Relaxed point defects in GaAl3O6 (R-3)

Each is one defect in a periodic cell, named by the atoms that it adds and removes. Nearby atoms may have rearranged, and its site needn't be the most stable one. Unless it was free, the lattice is the bulk crystal's, which may come from another functional.

One interstitial O atom (Al24Ga8O49), relaxed in r2SCAN with the lattice free:
81
Lattice="4.822 8.3882 -0.0099 9.6475 -0.002 0.0029 -0.0014 -5.581 -8.7633" pbc="T T T"
Al 2.371 -4.249 -8.46
Al 7.234 -4.194 -8.518
Al 4.812 0.031 -8.533
Al 9.642 -0.02 -8.539
O 0.749 -4.042 -7.665
O 3.373 -2.853 -7.712
O 8.204 -2.843 -7.676
O 5.498 -1.488 -7.677
O 10.336 -1.522 -7.681
O 7.998 0.139 -7.684
O 3.164 0.168 -7.676
O 5.77 1.35 -7.678
O 10.591 1.352 -7.695
O 12.731 2.677 -7.682
O 5.643 -3.994 -7.594
O 7.87 2.626 -7.588
Ga 2.416 -1.404 -6.874
Ga 7.236 -1.403 -6.87
Ga 4.804 2.789 -6.86
Ga 9.648 2.806 -6.874
Al 4.834 -2.812 -6.281
Al 9.642 -2.801 -6.293
Al 7.231 1.387 -6.277
Al 12.04 1.388 -6.303
O 1.656 -2.707 -5.455
O 3.907 -1.413 -5.457
O 8.738 -1.411 -5.451
O 6.489 -0.111 -5.462
O 4.055 1.484 -5.458
O 11.125 2.78 -5.468
O 8.884 4.097 -5.457
O 13.721 4.102 -5.474
O 6.485 -2.692 -5.437
O 11.312 -0.102 -5.447
O 8.888 1.479 -5.439
O 6.302 2.782 -5.44
Al 4.825 -0.002 -4.63
Al 9.64 -0.011 -4.603
Al 7.219 4.186 -4.603
Al 12.05 4.195 -4.63
Al 2.41 -1.411 -4.156
Al 7.246 -1.415 -4.158
Al 4.821 2.78 -4.164
Al 9.627 2.784 -4.174
O 5.608 1.248 -3.353
O 3.105 2.931 -3.414
O 5.564 -1.362 -3.322
O 0.75 -1.31 -3.303
O 3.333 -0.003 -3.294
O 8.152 -0.014 -3.31
O 10.385 1.292 -3.322
O 7.968 2.876 -3.309
O 5.718 4.182 -3.301
O 10.544 4.177 -3.321
O 7.974 5.474 -3.324
O 12.81 5.496 -3.311
Al 2.377 1.434 -2.551
Al 7.238 1.377 -2.47
Al 9.628 5.528 -2.473
Al 4.816 5.596 -2.466
Ga 4.883 -0.152 -1.953
Ga 9.657 -0.007 -1.883
Ga 7.225 4.175 -1.894
Ga 12.058 4.183 -1.896
O 3.94 1.961 -1.59
O 1.747 0.114 -1.075
O 6.574 0.09 -1.097
O 8.687 1.431 -1.08
O 6.478 2.623 -1.06
O 11.288 2.608 -1.082
O 8.963 4.264 -1.093
O 4.132 4.382 -1.07
O 6.275 5.633 -1.088
O 11.097 5.62 -1.086
O 8.87 6.736 -1.104
O 13.709 6.846 -1.078
O 4.031 0.906 -0.577
Al 9.647 2.776 -0.234
Al 4.845 2.869 -0.216
Al 7.239 6.963 -0.23
Al 12.058 6.98 -0.236
